Relaxed point defects in Ba2Cu2S3 (C2/m)

Each is one defect in a periodic cell, named by the atoms that it adds and removes. Nearby atoms may have rearranged, and its site needn't be the most stable one. Unless it was free, the lattice is the bulk crystal's, which may come from another functional.

One interstitial Zn atom (Ba16Cu16S24Zn, charge +2), relaxed in HSE06:
57
Lattice="1.047 8.24 -6.2899 1.047 -8.24 -6.2899 -13.7196 0 0.0044" pbc="T T T"
S -11.607 0.067 -12.434
Ba -3.047 -0.06 -11.306
Cu 0.235 0.016 -11.091
Cu -6.299 1.933 -11.001
S -0.654 -2.068 -10.877
S -7.374 -0.078 -10.883
S -0.737 2.057 -10.877
S -2.944 -0.172 -8.203
S -10.262 2.014 -8.18
Zn -5.188 4.025 -8.163
S -3.047 -4.158 -8.061
S -2.937 4.243 -8.082
S -9.971 -2.093 -8.027
Cu -11.28 4.086 -7.915
Cu -3.974 -6.189 -7.808
Ba -7.509 -4.116 -7.804
Cu -3.982 -2.132 -7.802
Cu -11.04 -0.078 -7.825
Ba -7.69 0.028 -7.788
Ba -0.711 2.025 -7.761
Ba -0.519 6.248 -7.786
Ba -0.638 -6.146 -7.716
Cu -10.88 -4.136 -7.692
Ba -0.619 -2.147 -7.748
Cu -4.335 1.36 -7.745
Ba -8.255 4.157 -7.583
S -5.9 2.292 -6.587
S -5.85 5.957 -6.629
S -5.851 -6.257 -6.486
S -5.834 -1.964 -6.452
S 1.012 -0.023 -6.253
S -12.621 -4.149 -6.165
S 0.987 4.092 -6.203
Ba -4.156 -4.137 -4.97
Cu -7.526 6.117 -4.965
Ba -10.807 -6.209 -4.921
Ba -10.923 -2.003 -4.947
Cu -0.817 -0.033 -4.857
Cu -7.631 2.027 -4.912
Cu -0.811 -4.142 -4.816
Ba -4.094 -0.016 -4.836
Ba -11.009 2.03 -4.84
Ba -4.04 4.125 -4.814
Cu -0.825 4.096 -4.829
Ba -10.988 6.172 -4.828
Cu -7.364 -2.048 -4.709
S -1.76 -2.079 -4.614
S -8.451 -0.031 -4.596
S -1.739 2.031 -4.579
S -8.498 4.087 -4.536
S -7.547 -4.18 -3.825
S -11.399 -2.022 -1.913
S -3.998 0.057 -1.771
S -10.986 2.077 -1.738
Cu -4.931 -1.923 -1.541
Ba -8.69 -0.048 -1.499
Cu -12.08 0.095 -1.489

One interstitial Zn atom (Ba16Cu16S24Zn, charge +1, atomic moments summing to 0.5 μB), relaxed in HSE06:
57
Lattice="1.047 8.24 -6.2899 1.047 -8.24 -6.2899 -13.7196 0 0.0044" pbc="T T T"
Cu 0.289 0.012 -11.116
Ba -3.035 0.063 -11.121
Cu -6.336 1.779 -11.116
S -0.66 -2.038 -10.866
S -7.576 -0.059 -10.877
S -0.557 2.089 -10.821
Zn -5.289 3.206 -9.435
S -3.413 4.117 -8.297
S -3.02 -4.133 -8.124
S -10.024 2.089 -8.053
S -9.922 -2.039 -8.009
S -3.003 -0.06 -7.996
Cu -3.97 -6.187 -7.837
Cu -3.966 -2.086 -7.807
Ba -0.603 -2.068 -7.761
Cu -10.869 0.011 -7.761
Ba -7.545 0.062 -7.753
Cu -4.243 1.778 -7.756
Cu -11.029 4.135 -7.816
Cu -4.167 6.236 -7.804
Ba -0.637 -6.181 -7.745
Cu -10.828 -4.096 -7.745
Ba -7.541 -4.084 -7.692
Ba -0.739 2.067 -7.724
Ba -0.704 6.204 -7.712
Ba -7.8 4.18 -7.47
S -5.768 -6.135 -6.377
S -5.772 -2.014 -6.354
S 1.047 -8.223 -6.279
S -12.615 -4.128 -6.294
S 1.047 0.018 -6.311
S 0.988 4.112 -6.29
S -5.859 2.105 -6.207
S -5.855 6.225 -6.228
Ba -3.827 -4.06 -5.112
Ba -10.889 -6.174 -4.862
Ba -10.923 -2.037 -4.874
Ba -4.087 4.154 -4.892
Cu -0.598 -4.105 -4.765
Cu -7.46 -2.004 -4.777
Ba -4.062 0.007 -4.832
Cu -0.747 0.049 -4.846
Ba -10.989 2.059 -4.838
Cu -0.799 4.145 -4.842
Ba -11.023 6.173 -4.824
Cu -7.66 6.154 -4.773
Cu -7.655 2.054 -4.744
S -8.54 -0.014 -4.559
S -1.709 2.088 -4.574
S -1.566 -2.039 -4.518
S -8.606 4.108 -4.459
S -8.212 -4.124 -4.285
S -11.108 -2.039 -1.778
S -4.133 -0.015 -1.735
S -10.964 2.087 -1.722
Cu -11.928 0.048 -1.453
Ba -8.612 0.007 -1.459

One interstitial Zn atom (Ba16Cu16S24Zn), relaxed in HSE06:
57
Lattice="1.047 8.24 -6.2899 1.047 -8.24 -6.2899 -13.7196 0 0.0044" pbc="T T T"
Ba -2.997 0.014 -11.185
Cu 0.293 -0.005 -11.212
Ba -10.062 -1.927 -10.957
S -0.545 -2.08 -10.896
S -7.561 -0.001 -10.902
S -0.598 2.047 -10.935
Zn -11.589 4.12 -8.693
S -3.136 -4.118 -8.143
S -3.091 0.016 -8.084
S -3.123 4.121 -8.13
S -9.838 2.139 -7.979
Ba -7.234 4.126 -7.994
S -9.87 -2.03 -7.923
Cu -4.026 -6.194 -7.809
Ba -0.721 -6.168 -7.763
Ba -7.502 -4.116 -7.84
Ba -0.721 -2.067 -7.763
Cu -4.027 -2.043 -7.81
Ba -7.481 0.005 -7.785
Cu -4.004 2.06 -7.778
Ba -0.641 2.1 -7.831
Ba -0.641 6.144 -7.832
Cu -4.005 6.183 -7.779
Cu -10.824 -4.118 -7.722
Cu -10.779 0.078 -7.655
Cu -10.071 4.122 -6.675
S 1.014 -4.118 -6.437
S 1.04 -0.001 -6.396
S -5.8 -6.163 -6.317
S -5.8 -2.073 -6.317
S -5.798 2.075 -6.278
S -12.496 4.122 -6.28
S -5.798 6.169 -6.279
Cu -7.683 -6.195 -4.992
Ba -3.931 -4.116 -4.968
Cu -7.683 -2.041 -4.992
Cu -7.722 2.069 -5.016
Cu -7.722 6.174 -5.016
Ba -11.044 -6.136 -4.856
Ba -11.045 -2.1 -4.855
Ba -4.044 -0.015 -4.895
Cu -0.754 0.01 -4.922
Ba -3.969 4.124 -4.926
S -8.739 4.122 -4.761
Cu -0.595 4.122 -4.844
S -8.606 -4.118 -4.73
Ba -11.109 1.931 -4.668
S -1.643 -2.043 -4.645
S -8.609 0.005 -4.611
S -1.594 2.085 -4.606
Cu -0.306 -4.119 -4.407
S -4.138 -0.014 -1.793
S -10.886 -2.135 -1.689
S -10.916 2.034 -1.634
Ba -8.528 -0.006 -1.495
Cu -11.826 -0.074 -1.365
S -0.007 0.005 -0.107
